Relaxed structures from a DFT study of these cases:
- MoF6 adsorbed on a full inhibitor layer of acetic acid (bound by AcOH → C2H3O2* + ½ H2; 5.6 per nm²) on bare TiN(100)
- the reaction [C2H3O2]* + MoF6 → F* + [C2H3O2]MoF5* at a full inhibitor layer of acetic acid (bound by AcOH → C2H3O2* + ½ H2; 5.6 per nm²) on bare TiN(100)
- the reaction MoF6 → MoF5* + F* at a full inhibitor layer of acetic acid (bound by AcOH → C2H3O2* + ½ H2; 5.6 per nm²) on bare TiN(100)
- MoF6 adsorbed on a full inhibitor layer of acetic acid (bound by AcOH → C2H3O2* + ½ H2; 5.6 per nm²), less one molecule per cell, on bare TiN(100)
- the reaction [C2H3O2]* + MoF6 → F* + [C2H3O2]MoF5* at a full inhibitor layer of acetic acid (bound by AcOH → C2H3O2* + ½ H2; 5.6 per nm²), less one molecule per cell, on bare TiN(100)

They can include metastable forms and reference structures, such as a clean host or a free molecule. Learned potentials proposed many of the starting structures, and made any amorphous part.

A slab (C20F6H30MoN80O20Ti80, net moment 1.2 μB), relaxed in r2SCAN+rVV10 with the first 80 atoms held:
237
Lattice="13.3585 0 0 0 13.3585 0 0 0 27.5" pbc="T T F"
N 0 0 6
N 6.679 0 6
Ti 4.676 0.668 6
Ti 11.355 0.668 6
N 2.672 1.336 6
N 9.351 1.336 6
Ti 0.668 2.004 6
Ti 7.347 2.004 6
N 5.343 2.672 6
N 12.023 2.672 6
Ti 3.34 3.34 6
Ti 10.019 3.34 6
N 1.336 4.008 6
N 8.015 4.008 6
Ti 6.011 4.676 6
Ti 12.691 4.676 6
N 4.008 5.343 6
N 10.687 5.343 6
Ti 2.004 6.011 6
Ti 8.683 6.011 6
N 0 6.679 6
N 6.679 6.679 6
Ti 4.676 7.347 6
Ti 11.355 7.347 6
N 2.672 8.015 6
N 9.351 8.015 6
Ti 0.668 8.683 6
Ti 7.347 8.683 6
N 5.343 9.351 6
N 12.023 9.351 6
Ti 3.34 10.019 6
Ti 10.019 10.019 6
N 1.336 10.687 6
N 8.015 10.687 6
Ti 6.011 11.355 6
Ti 12.691 11.355 6
N 4.008 12.023 6
N 10.687 12.023 6
Ti 2.004 12.691 6
Ti 8.683 12.691 6
Ti 0 0 8.112
Ti 6.679 0 8.112
N 4.676 0.668 8.112
N 11.355 0.668 8.112
Ti 2.672 1.336 8.112
Ti 9.351 1.336 8.112
N 0.668 2.004 8.112
N 7.347 2.004 8.112
Ti 5.343 2.672 8.112
Ti 12.023 2.672 8.112
N 3.34 3.34 8.112
N 10.019 3.34 8.112
Ti 1.336 4.008 8.112
Ti 8.015 4.008 8.112
N 6.011 4.676 8.112
N 12.691 4.676 8.112
Ti 4.008 5.343 8.112
Ti 10.687 5.343 8.112
N 2.004 6.011 8.112
N 8.683 6.011 8.112
Ti 0 6.679 8.112
Ti 6.679 6.679 8.112
N 4.676 7.347 8.112
N 11.355 7.347 8.112
Ti 2.672 8.015 8.112
Ti 9.351 8.015 8.112
N 0.668 8.683 8.112
N 7.347 8.683 8.112
Ti 5.343 9.351 8.112
Ti 12.023 9.351 8.112
N 3.34 10.019 8.112
N 10.019 10.019 8.112
Ti 1.336 10.687 8.112
Ti 8.015 10.687 8.112
N 6.011 11.355 8.112
N 12.691 11.355 8.112
Ti 4.008 12.023 8.112
Ti 10.687 12.023 8.112
N 2.004 12.691 8.112
N 8.683 12.691 8.112
N 0.004 0.002 10.246
Ti 4.686 0.665 10.221
Ti 11.353 0.665 10.217
Ti 0.663 2.01 10.221
Ti 7.351 1.983 10.22
Ti 3.341 3.34 10.225
Ti 10.022 3.344 10.223
Ti 6.012 4.675 10.208
Ti 12.693 4.676 10.239
Ti 2.001 6.009 10.228
Ti 8.682 6.008 10.217
Ti 11.362 7.342 10.223
Ti 4.665 7.358 10.224
Ti 0.668 8.687 10.229
Ti 7.342 8.678 10.221
Ti 3.341 10.023 10.235
Ti 10.013 10.01 10.215
Ti 6.004 11.372 10.229
Ti 12.69 11.355 10.209
Ti 2.021 12.699 10.226
Ti 8.674 12.689 10.217
N 2.676 1.342 10.263
N 9.356 1.334 10.255
N 5.347 2.67 10.256
N 12.021 2.673 10.261
N 1.337 4.008 10.263
N 8.016 4 10.255
N 4.007 5.347 10.254
N 10.689 5.343 10.259
N 0.003 6.679 10.262
N 6.674 6.679 10.25
N 2.667 8.021 10.263
N 9.351 8.008 10.253
N 12.02 9.349 10.253
N 5.343 9.358 10.266
N 1.338 10.693 10.258
N 8.01 10.684 10.252
N 4.008 12.024 10.275
N 10.681 12.019 10.253
N 6.681 13.356 10.258
N 6.013 4.675 12.232
N 12.678 11.358 12.232
Ti 13.353 0.009 12.347
N 11.365 0.635 12.281
N 4.681 0.687 12.309
N 0.643 1.995 12.282
N 7.37 1.974 12.258
N 3.375 3.354 12.295
N 10.008 3.362 12.286
N 2.018 5.99 12.295
N 8.651 5.989 12.289
N 4.66 7.382 12.292
N 11.377 7.359 12.289
N 7.358 8.646 12.277
N 0.651 8.72 12.297
N 3.332 10.018 12.346
N 9.989 9.995 12.273
N 6.011 11.375 12.271
N 2.023 12.716 12.282
N 8.693 12.68 12.317
Ti 2.679 1.35 12.39
Ti 9.365 1.319 12.369
Ti 5.353 2.677 12.376
Ti 12.013 2.676 12.385
Ti 1.338 4.001 12.39
Ti 8.017 4.01 12.372
N 12.691 4.676 12.368
Ti 10.688 5.349 12.379
Ti 4.011 5.351 12.366
Ti 0.008 6.68 12.384
Ti 6.668 6.669 12.363
Ti 2.66 8.032 12.382
Ti 9.339 7.991 12.366
Ti 5.351 9.35 12.381
Ti 12.014 9.353 12.364
Ti 1.32 10.711 12.366
Ti 8.022 10.68 12.357
Ti 4.004 12.031 12.448
Ti 10.694 12.005 12.367
Ti 6.691 -0.001 12.545
F 6.746 0.009 14.323
O 5.711 2.806 14.345
O 7.779 10.47 14.345
O 0.115 13.101 14.346
O 9.694 1.465 14.36
O 2.491 1.657 14.366
O 11.696 2.476 14.376
O 1.505 3.67 14.378
O 7.726 3.776 14.355
O 4.328 5.534 14.363
O 10.5 5.668 14.374
O 6.343 6.519 14.368
O 0.319 6.876 14.383
O 9.476 7.666 14.384
O 2.327 7.879 14.388
O 5.769 9.485 14.379
O 11.778 9.635 14.375
O 1.053 11.069 14.366
O 10.79 11.648 14.363
O 4.002 12.026 14.387
C 6.771 3.172 14.938
C 11.152 10.581 14.942
C 0.565 12.083 14.949
C 10.698 1.954 14.957
C 1.97 2.647 14.968
C 5.313 6.069 14.953
C 9.993 6.665 14.965
C 1.306 7.406 14.971
C 6.809 9.931 14.954
C 4.044 11.834 15.642
H 2.515 10.373 15.731
H 4.125 9.746 15.84
C 3.485 10.558 16.186
H 7.261 1.807 16.434
C 6.912 2.843 16.38
C 5.242 6.204 16.442
C 6.937 9.795 16.437
H 9.85 9.832 16.385
C 10.779 10.409 16.38
C 0.521 12.099 16.445
O 4.555 12.708 16.39
C 10.689 1.942 16.453
C 1.889 2.58 16.455
C 10.048 6.67 16.461
C 1.237 7.506 16.464
H 7.616 8.958 16.624
H 1.216 1.762 16.721
H 4.824 7.191 16.66
H 0.537 8.311 16.709
H 10.061 1.136 16.827
H 11.704 1.876 16.839
H 10.263 2.89 16.789
H 10.008 5.653 16.845
H 11.009 7.104 16.753
H 1.429 12.577 16.827
H 13.027 12.682 16.787
H 2.866 2.331 16.872
H 5.951 2.866 16.889
H 1.51 3.512 16.866
H 7.643 3.49 16.862
H 4.587 5.449 16.87
H 6.237 6.158 16.881
H 0.838 6.583 16.88
H 9.252 7.279 16.883
H 2.208 7.742 16.891
H 5.988 9.592 16.923
H 11.534 9.839 16.917
H 7.379 10.697 16.857
H 0.492 11.09 16.85
H 10.588 11.367 16.856
H 3.433 10.571 17.27
F 6.649 0.06 18.016
F 4.518 1.555 18.101
Mo 4.848 13.077 18.394
F 5.185 11.238 18.645
F 3.006 12.71 18.566
F 5.014 13.351 20.234

A slab (C20F6H30MoN80O20Ti80), relaxed in r2SCAN+rVV10 with the first 80 atoms held:
237
Lattice="13.3585 0 0 0 13.3585 0 0 0 27.5" pbc="T T F"
N 0 0 6
N 6.679 0 6
Ti 4.676 0.668 6
Ti 11.355 0.668 6
N 2.672 1.336 6
N 9.351 1.336 6
Ti 0.668 2.004 6
Ti 7.347 2.004 6
N 5.343 2.672 6
N 12.023 2.672 6
Ti 3.34 3.34 6
Ti 10.019 3.34 6
N 1.336 4.008 6
N 8.015 4.008 6
Ti 6.011 4.676 6
Ti 12.691 4.676 6
N 4.008 5.343 6
N 10.687 5.343 6
Ti 2.004 6.011 6
Ti 8.683 6.011 6
N 0 6.679 6
N 6.679 6.679 6
Ti 4.676 7.347 6
Ti 11.355 7.347 6
N 2.672 8.015 6
N 9.351 8.015 6
Ti 0.668 8.683 6
Ti 7.347 8.683 6
N 5.343 9.351 6
N 12.023 9.351 6
Ti 3.34 10.019 6
Ti 10.019 10.019 6
N 1.336 10.687 6
N 8.015 10.687 6
Ti 6.011 11.355 6
Ti 12.691 11.355 6
N 4.008 12.023 6
N 10.687 12.023 6
Ti 2.004 12.691 6
Ti 8.683 12.691 6
Ti 0 0 8.112
Ti 6.679 0 8.112
N 4.676 0.668 8.112
N 11.355 0.668 8.112
Ti 2.672 1.336 8.112
Ti 9.351 1.336 8.112
N 0.668 2.004 8.112
N 7.347 2.004 8.112
Ti 5.343 2.672 8.112
Ti 12.023 2.672 8.112
N 3.34 3.34 8.112
N 10.019 3.34 8.112
Ti 1.336 4.008 8.112
Ti 8.015 4.008 8.112
N 6.011 4.676 8.112
N 12.691 4.676 8.112
Ti 4.008 5.343 8.112
Ti 10.687 5.343 8.112
N 2.004 6.011 8.112
N 8.683 6.011 8.112
Ti 0 6.679 8.112
Ti 6.679 6.679 8.112
N 4.676 7.347 8.112
N 11.355 7.347 8.112
Ti 2.672 8.015 8.112
Ti 9.351 8.015 8.112
N 0.668 8.683 8.112
N 7.347 8.683 8.112
Ti 5.343 9.351 8.112
Ti 12.023 9.351 8.112
N 3.34 10.019 8.112
N 10.019 10.019 8.112
Ti 1.336 10.687 8.112
Ti 8.015 10.687 8.112
N 6.011 11.355 8.112
N 12.691 11.355 8.112
Ti 4.008 12.023 8.112
Ti 10.687 12.023 8.112
N 2.004 12.691 8.112
N 8.683 12.691 8.112
Ti 4.671 0.67 10.223
Ti 11.358 0.66 10.233
Ti 0.662 2.002 10.231
Ti 7.355 1.993 10.218
N 5.345 2.67 10.246
Ti 3.337 3.343 10.221
Ti 10.019 3.341 10.226
Ti 6.01 4.676 10.204
Ti 12.69 4.674 10.236
N 4.006 5.348 10.25
Ti 1.998 6.01 10.223
Ti 8.682 6.007 10.221
N 6.675 6.68 10.248
Ti 11.362 7.345 10.224
Ti 4.669 7.358 10.216
Ti 0.669 8.696 10.221
Ti 7.351 8.679 10.219
Ti 3.333 10.03 10.222
Ti 10.016 10.016 10.223
Ti 6.012 11.355 10.219
Ti 12.705 11.357 10.226
Ti 2.001 12.69 10.229
Ti 8.684 12.687 10.23
N 0.003 0.001 10.269
N 2.668 1.338 10.262
N 9.356 1.332 10.26
N 12.019 2.671 10.261
N 1.333 4.006 10.261
N 8.014 4.003 10.25
N 10.688 5.345 10.259
N 0.002 6.681 10.264
N 2.669 8.018 10.257
N 9.353 8.01 10.255
N 5.341 9.354 10.256
N 12.021 9.354 10.258
N 1.341 10.691 10.258
N 8.015 10.685 10.256
N 4.007 12.027 10.262
N 10.689 12.018 10.265
N 6.68 13.356 10.255
N 6.009 4.676 12.232
N 6.013 11.354 12.242
N 11.356 0.644 12.294
N 4.665 0.703 12.279
N 0.644 2.007 12.291
N 7.36 1.975 12.28
Ti 5.351 2.676 12.349
N 3.369 3.357 12.286
N 9.995 3.368 12.279
N 2.017 5.987 12.28
N 8.65 5.994 12.293
N 4.658 7.377 12.279
N 11.38 7.36 12.291
N 7.356 8.648 12.282
N 0.654 8.702 12.26
N 3.354 10.024 12.326
N 9.991 9.999 12.281
N 12.714 11.356 12.266
N 2.022 12.695 12.324
Ti 9.355 1.319 12.381
Ti 2.673 1.362 12.377
Ti 12.011 2.673 12.371
Ti 1.334 4.005 12.381
Ti 8.003 4.003 12.358
N 12.692 4.68 12.359
Ti 4.016 5.345 12.356
Ti 10.679 5.352 12.376
Ti 0.004 6.678 12.392
Ti 6.67 6.671 12.355
Ti 2.672 8.021 12.373
Ti 9.341 7.994 12.368
Ti 5.347 9.353 12.372
Ti 12.025 9.358 12.377
Ti 8.013 10.673 12.373
Ti 4.011 12.039 12.387
Ti 10.68 12.017 12.387
N 8.685 12.682 12.365
Ti 0.004 13.352 12.423
Ti 6.687 13.355 12.372
Ti 1.347 10.683 12.529
F 1.338 10.533 14.292
O 0.029 0.027 14.392
O 9.634 1.574 14.383
O 2.597 1.721 14.389
O 11.612 2.63 14.367
O 5.662 2.82 14.361
O 1.585 3.724 14.388
O 7.67 3.825 14.374
O 4.322 5.546 14.37
O 10.521 5.687 14.383
O 6.324 6.56 14.365
O 0.339 6.864 14.371
O 9.505 7.69 14.379
O 2.368 7.814 14.354
O 5.687 9.486 14.365
O 11.812 9.658 14.367
O 7.705 10.465 14.373
O 10.841 11.677 14.367
O 4.333 12.27 14.364
O 6.349 13.247 14.362
C 10.543 2.261 14.935
C 6.685 3.276 14.95
C 5.273 6.157 14.943
C 2.217 2.787 14.96
C 10.073 6.719 14.963
C 1.383 7.293 14.954
C 6.713 9.936 14.956
C 11.263 10.635 14.957
C 5.304 12.833 14.952
C 0.28 13.299 15.621
H 13.16 1.975 16.013
O 0.848 12.272 16.107
C 10.299 2.725 16.338
H 9.58 3.544 16.257
C 2.584 2.976 16.398
C 6.745 3.129 16.44
H 3.533 3.521 16.396
C 5.127 6.461 16.402
C 10.271 6.826 16.443
C 1.482 7.116 16.432
C 6.765 9.812 16.447
C 11.047 10.539 16.431
C 5.201 13.037 16.426
C 13.213 1.031 16.548
H 4.628 7.433 16.47
H 4.539 0.532 16.592
H 1.958 6.145 16.599
H 11.164 7.437 16.602
H 10.113 9.988 16.575
H 7.318 2.223 16.651
H 7.244 8.855 16.675
H 11.209 3.097 16.799
H 12.21 0.784 16.909
H 9.846 1.934 16.936
H 2.724 2.023 16.903
H 5.75 3.007 16.863
H 1.843 3.587 16.91
H 7.264 3.971 16.894
H 4.5 5.724 16.9
H 10.436 5.849 16.889
H 6.1 6.539 16.883
H 0.495 7.102 16.888
H 9.431 7.339 16.91
H 2.093 7.899 16.872
H 5.762 9.807 16.868
H 11.858 9.993 16.905
H 7.371 10.607 16.876
F 3.007 10.681 16.918
H 10.936 11.527 16.872
H 4.725 12.181 16.897
H 6.177 13.248 16.857
H 0.507 1.078 17.415
F 0.634 9.835 17.461
Mo 1.541 11.455 17.771
F 2.453 13.093 18.048
F 0.019 12.173 18.597
F 2.136 10.888 19.445

A slab (C20F6H30MoN80O20Ti80), relaxed in r2SCAN+rVV10 with the first 80 atoms held:
237
Lattice="13.3585 0 0 0 13.3585 0 0 0 27.5" pbc="T T F"
N 0 0 6
N 6.679 0 6
Ti 4.676 0.668 6
Ti 11.355 0.668 6
N 2.672 1.336 6
N 9.351 1.336 6
Ti 0.668 2.004 6
Ti 7.347 2.004 6
N 5.343 2.672 6
N 12.023 2.672 6
Ti 3.34 3.34 6
Ti 10.019 3.34 6
N 1.336 4.008 6
N 8.015 4.008 6
Ti 6.011 4.676 6
Ti 12.691 4.676 6
N 4.008 5.343 6
N 10.687 5.343 6
Ti 2.004 6.011 6
Ti 8.683 6.011 6
N 0 6.679 6
N 6.679 6.679 6
Ti 4.676 7.347 6
Ti 11.355 7.347 6
N 2.672 8.015 6
N 9.351 8.015 6
Ti 0.668 8.683 6
Ti 7.347 8.683 6
N 5.343 9.351 6
N 12.023 9.351 6
Ti 3.34 10.019 6
Ti 10.019 10.019 6
N 1.336 10.687 6
N 8.015 10.687 6
Ti 6.011 11.355 6
Ti 12.691 11.355 6
N 4.008 12.023 6
N 10.687 12.023 6
Ti 2.004 12.691 6
Ti 8.683 12.691 6
Ti 0 0 8.112
Ti 6.679 0 8.112
N 4.676 0.668 8.112
N 11.355 0.668 8.112
Ti 2.672 1.336 8.112
Ti 9.351 1.336 8.112
N 0.668 2.004 8.112
N 7.347 2.004 8.112
Ti 5.343 2.672 8.112
Ti 12.023 2.672 8.112
N 3.34 3.34 8.112
N 10.019 3.34 8.112
Ti 1.336 4.008 8.112
Ti 8.015 4.008 8.112
N 6.011 4.676 8.112
N 12.691 4.676 8.112
Ti 4.008 5.343 8.112
Ti 10.687 5.343 8.112
N 2.004 6.011 8.112
N 8.683 6.011 8.112
Ti 0 6.679 8.112
Ti 6.679 6.679 8.112
N 4.676 7.347 8.112
N 11.355 7.347 8.112
Ti 2.672 8.015 8.112
Ti 9.351 8.015 8.112
N 0.668 8.683 8.112
N 7.347 8.683 8.112
Ti 5.343 9.351 8.112
Ti 12.023 9.351 8.112
N 3.34 10.019 8.112
N 10.019 10.019 8.112
Ti 1.336 10.687 8.112
Ti 8.015 10.687 8.112
N 6.011 11.355 8.112
N 12.691 11.355 8.112
Ti 4.008 12.023 8.112
Ti 10.687 12.023 8.112
N 2.004 12.691 8.112
N 8.683 12.691 8.112
Ti 4.671 0.669 10.222
Ti 11.359 0.659 10.234
Ti 0.662 2.002 10.229
Ti 7.355 1.993 10.217
N 5.345 2.67 10.246
Ti 3.337 3.343 10.22
Ti 10.019 3.341 10.225
Ti 6.01 4.676 10.204
Ti 12.69 4.674 10.235
N 4.006 5.348 10.249
Ti 1.998 6.01 10.221
Ti 8.682 6.007 10.22
N 6.675 6.68 10.248
Ti 11.362 7.345 10.223
Ti 4.669 7.358 10.217
Ti 0.67 8.697 10.222
Ti 7.351 8.679 10.219
Ti 3.333 10.03 10.223
Ti 10.016 10.016 10.223
Ti 6.012 11.354 10.218
Ti 12.706 11.357 10.225
Ti 2 12.69 10.23
Ti 8.684 12.687 10.23
N 0.002 0.001 10.271
N 2.668 1.337 10.263
N 9.356 1.331 10.26
N 12.019 2.671 10.26
N 1.332 4.006 10.26
N 8.014 4.003 10.25
N 10.687 5.345 10.258
N 0.002 6.681 10.263
N 2.669 8.018 10.258
N 9.353 8.01 10.255
N 5.341 9.354 10.257
N 12.021 9.353 10.258
N 1.341 10.691 10.258
N 8.015 10.685 10.256
N 4.007 12.027 10.262
N 10.689 12.018 10.264
N 6.68 13.356 10.255
N 6.009 4.675 12.23
N 6.014 11.354 12.242
N 11.356 0.644 12.297
N 4.665 0.703 12.278
N 0.643 2.005 12.291
N 7.359 1.975 12.28
Ti 5.351 2.676 12.348
N 3.37 3.358 12.283
N 9.994 3.368 12.276
N 2.016 5.987 12.278
N 8.65 5.993 12.294
N 4.658 7.377 12.281
N 11.379 7.36 12.288
N 7.356 8.647 12.282
N 0.656 8.705 12.263
N 3.353 10.024 12.328
N 9.991 9.998 12.281
N 12.714 11.356 12.263
N 2.023 12.697 12.326
Ti 9.355 1.318 12.379
Ti 2.673 1.362 12.38
Ti 12.01 2.674 12.368
Ti 1.332 4.006 12.381
Ti 8.003 4.003 12.358
N 12.692 4.681 12.361
Ti 4.015 5.344 12.353
Ti 10.679 5.353 12.375
Ti 0.004 6.674 12.389
Ti 6.67 6.67 12.355
Ti 2.672 8.02 12.374
Ti 9.341 7.994 12.368
Ti 5.348 9.354 12.373
Ti 12.026 9.357 12.375
Ti 8.014 10.673 12.371
Ti 4.01 12.04 12.385
Ti 10.68 12.016 12.386
N 8.685 12.682 12.365
Ti 0.003 13.352 12.423
Ti 6.686 13.355 12.373
Ti 1.347 10.685 12.536
F 1.341 10.57 14.304
O 9.63 1.573 14.383
O 2.613 1.734 14.388
O 11.604 2.634 14.36
O 5.664 2.816 14.359
O 1.595 3.733 14.379
O 7.672 3.821 14.375
O 4.323 5.544 14.365
O 10.523 5.686 14.382
O 6.325 6.557 14.366
O 0.324 6.879 14.363
O 9.509 7.69 14.38
O 2.356 7.825 14.357
O 5.695 9.481 14.369
O 11.821 9.658 14.366
O 7.714 10.458 14.372
O 10.84 11.673 14.366
O 4.336 12.255 14.363
O 6.351 13.236 14.361
O 0.031 13.348 14.399
C 10.54 2.26 14.933
C 2.259 2.815 14.948
C 6.691 3.264 14.949
C 5.271 6.155 14.941
C 10.078 6.719 14.963
C 1.339 7.366 14.955
C 6.73 9.916 14.956
C 11.265 10.633 14.956
C 5.316 12.797 14.953
C 0.24 13.318 15.637
H 13.211 2.045 15.87
O 0.642 12.254 16.213
C 10.305 2.714 16.34
H 9.566 3.515 16.274
H 3.646 3.604 16.271
C 2.703 3.056 16.355
C 6.758 3.091 16.436
C 5.122 6.46 16.399
C 10.286 6.824 16.442
C 1.304 7.428 16.443
C 6.807 9.751 16.442
C 11.04 10.531 16.427
C 5.242 12.945 16.436
C 13.307 1.155 16.483
H 4.719 7.475 16.463
H 4.654 0.483 16.647
H 7.314 2.169 16.627
H 11.219 7.373 16.594
H 7.251 8.77 16.633
H 10.105 9.98 16.563
H 0.831 8.373 16.725
H 11.214 3.107 16.787
H 0.711 6.608 16.844
H 9.882 1.912 16.943
H 2.876 2.121 16.884
H 5.764 2.981 16.864
H 1.991 3.687 16.883
H 7.296 3.915 16.902
H 4.42 5.781 16.877
H 10.391 5.84 16.892
H 6.088 6.447 16.9
H 2.309 7.435 16.857
H 9.482 7.39 16.91
H 5.813 9.771 16.885
H 11.847 9.986 16.909
H 7.449 10.511 16.88
H 10.926 11.518 16.871
H 4.702 12.11 16.876
H 6.236 13.06 16.863
H 12.362 0.971 16.999
F 2.792 10.707 17.037
H 0.706 1.261 17.256
Mo 1.476 11.67 17.93
F 2.496 13.266 17.855
F 0.439 10.091 17.969
F 0.108 12.608 18.788
F 2.234 11.292 19.592

A slab (C20F6H30MoN80O20Ti80, net moment 1.2 μB), relaxed in r2SCAN+rVV10 with the first 80 atoms held:
237
Lattice="13.3585 0 0 0 13.3585 0 0 0 27.5" pbc="T T F"
N 0 0 6
N 6.679 0 6
Ti 4.676 0.668 6
Ti 11.355 0.668 6
N 2.672 1.336 6
N 9.351 1.336 6
Ti 0.668 2.004 6
Ti 7.347 2.004 6
N 5.343 2.672 6
N 12.023 2.672 6
Ti 3.34 3.34 6
Ti 10.019 3.34 6
N 1.336 4.008 6
N 8.015 4.008 6
Ti 6.011 4.676 6
Ti 12.691 4.676 6
N 4.008 5.343 6
N 10.687 5.343 6
Ti 2.004 6.011 6
Ti 8.683 6.011 6
N 0 6.679 6
N 6.679 6.679 6
Ti 4.676 7.347 6
Ti 11.355 7.347 6
N 2.672 8.015 6
N 9.351 8.015 6
Ti 0.668 8.683 6
Ti 7.347 8.683 6
N 5.343 9.351 6
N 12.023 9.351 6
Ti 3.34 10.019 6
Ti 10.019 10.019 6
N 1.336 10.687 6
N 8.015 10.687 6
Ti 6.011 11.355 6
Ti 12.691 11.355 6
N 4.008 12.023 6
N 10.687 12.023 6
Ti 2.004 12.691 6
Ti 8.683 12.691 6
Ti 0 0 8.112
Ti 6.679 0 8.112
N 4.676 0.668 8.112
N 11.355 0.668 8.112
Ti 2.672 1.336 8.112
Ti 9.351 1.336 8.112
N 0.668 2.004 8.112
N 7.347 2.004 8.112
Ti 5.343 2.672 8.112
Ti 12.023 2.672 8.112
N 3.34 3.34 8.112
N 10.019 3.34 8.112
Ti 1.336 4.008 8.112
Ti 8.015 4.008 8.112
N 6.011 4.676 8.112
N 12.691 4.676 8.112
Ti 4.008 5.343 8.112
Ti 10.687 5.343 8.112
N 2.004 6.011 8.112
N 8.683 6.011 8.112
Ti 0 6.679 8.112
Ti 6.679 6.679 8.112
N 4.676 7.347 8.112
N 11.355 7.347 8.112
Ti 2.672 8.015 8.112
Ti 9.351 8.015 8.112
N 0.668 8.683 8.112
N 7.347 8.683 8.112
Ti 5.343 9.351 8.112
Ti 12.023 9.351 8.112
N 3.34 10.019 8.112
N 10.019 10.019 8.112
Ti 1.336 10.687 8.112
Ti 8.015 10.687 8.112
N 6.011 11.355 8.112
N 12.691 11.355 8.112
Ti 4.008 12.023 8.112
Ti 10.687 12.023 8.112
N 2.004 12.691 8.112
N 8.683 12.691 8.112
Ti 4.672 0.67 10.222
Ti 11.358 0.659 10.233
Ti 0.661 2.003 10.229
Ti 7.355 1.993 10.217
N 5.345 2.67 10.246
Ti 3.337 3.343 10.22
Ti 10.019 3.341 10.226
Ti 6.011 4.675 10.204
Ti 12.69 4.675 10.236
N 4.006 5.348 10.249
Ti 1.997 6.01 10.221
Ti 8.682 6.007 10.221
N 6.676 6.68 10.248
Ti 11.363 7.345 10.224
Ti 4.669 7.357 10.215
Ti 0.669 8.697 10.221
Ti 7.351 8.679 10.219
Ti 3.333 10.03 10.22
Ti 10.016 10.016 10.223
Ti 6.012 11.355 10.218
Ti 12.705 11.357 10.224
Ti 1.999 12.691 10.227
Ti 8.684 12.686 10.23
N 0.002 0.001 10.273
N 2.668 1.338 10.262
N 9.356 1.331 10.261
N 12.019 2.671 10.261
N 1.333 4.006 10.262
N 8.014 4.003 10.251
N 10.688 5.345 10.259
N 0.002 6.681 10.265
N 2.669 8.018 10.256
N 9.354 8.009 10.255
N 5.341 9.354 10.256
N 12.021 9.354 10.259
N 1.341 10.692 10.256
N 8.015 10.685 10.256
N 4.006 12.027 10.261
N 10.689 12.017 10.265
N 6.68 13.356 10.256
N 6.009 4.675 12.231
N 6.013 11.354 12.241
N 11.357 0.642 12.294
N 4.665 0.703 12.277
N 0.644 2.004 12.288
N 7.36 1.974 12.28
Ti 5.352 2.676 12.349
N 3.37 3.358 12.283
N 9.995 3.368 12.277
N 2.016 5.987 12.279
N 8.65 5.993 12.294
N 4.658 7.378 12.279
N 11.38 7.36 12.29
N 7.356 8.647 12.281
N 0.655 8.705 12.26
N 3.354 10.024 12.322
N 9.99 9.998 12.28
N 12.714 11.357 12.261
N 2.019 12.699 12.324
Ti 9.353 1.318 12.381
Ti 2.673 1.361 12.379
Ti 12.01 2.674 12.371
Ti 1.333 4.007 12.384
Ti 8.004 4.004 12.359
N 12.692 4.681 12.364
Ti 4.015 5.344 12.355
Ti 10.68 5.353 12.377
Ti 0.006 6.677 12.395
Ti 6.669 6.67 12.357
Ti 2.674 8.021 12.371
Ti 9.341 7.994 12.37
Ti 5.348 9.354 12.373
Ti 12.026 9.356 12.378
Ti 8.013 10.673 12.373
Ti 4.011 12.038 12.385
Ti 10.68 12.016 12.389
N 8.685 12.682 12.366
Ti 0.002 13.352 12.434
Ti 6.685 13.354 12.376
Ti 1.346 10.686 12.533
O 2.365 7.834 14.346
F 1.358 10.556 14.294
O 0.008 0.001 14.393
O 9.633 1.567 14.38
O 2.61 1.728 14.384
O 11.608 2.628 14.363
O 5.664 2.82 14.359
O 1.593 3.727 14.381
O 7.672 3.822 14.374
O 4.318 5.548 14.365
O 10.515 5.683 14.383
O 6.319 6.561 14.367
O 0.334 6.892 14.372
O 9.5 7.686 14.378
O 5.689 9.485 14.365
O 11.822 9.658 14.361
O 7.708 10.462 14.372
O 10.842 11.672 14.366
O 4.329 12.258 14.356
O 6.343 13.238 14.364
C 10.547 2.246 14.936
C 6.688 3.271 14.95
C 5.263 6.164 14.942
C 2.249 2.802 14.951
C 10.052 6.707 14.965
C 1.356 7.371 14.956
C 6.718 9.929 14.956
C 11.271 10.633 14.957
C 5.302 12.809 14.952
C 0.215 13.272 15.637
H 13.229 2.006 15.915
O 0.573 12.186 16.168
H 9.547 3.445 16.315
H 3.611 3.58 16.309
C 10.32 2.674 16.352
C 2.67 3.025 16.368
C 6.749 3.117 16.439
C 5.098 6.482 16.395
C 1.394 7.353 16.446
H 4.587 7.448 16.447
C 6.778 9.793 16.445
C 11.064 10.531 16.43
C 5.206 12.976 16.43
C 13.314 1.1 16.507
C 10.206 6.793 16.451
H 4.599 0.506 16.619
H 7.327 2.213 16.646
H 10.134 9.973 16.579
H 1.877 6.419 16.749
H 11.08 7.418 16.651
H 7.254 8.833 16.661
H 11.221 3.092 16.79
H 1.975 8.193 16.819
H 9.939 1.845 16.949
H 2.84 2.083 16.886
H 5.756 2.987 16.862
H 1.944 3.64 16.895
H 7.263 3.96 16.897
H 4.473 5.744 16.892
H 10.375 5.811 16.885
H 6.064 6.575 16.888
H 9.341 7.28 16.9
H 0.39 7.375 16.861
H 5.777 9.789 16.873
H 11.884 9.994 16.9
H 7.39 10.581 16.877
F 2.8 10.692 16.948
H 10.949 11.518 16.874
H 4.67 12.141 16.876
H 6.191 13.115 16.87
H 12.371 0.922 17.03
H 0.722 1.172 17.274
F 0.492 9.937 17.877
Mo 1.462 11.566 17.909
F 2.448 13.202 17.881
F 0.06 12.452 18.768
F 2.236 11.138 19.561
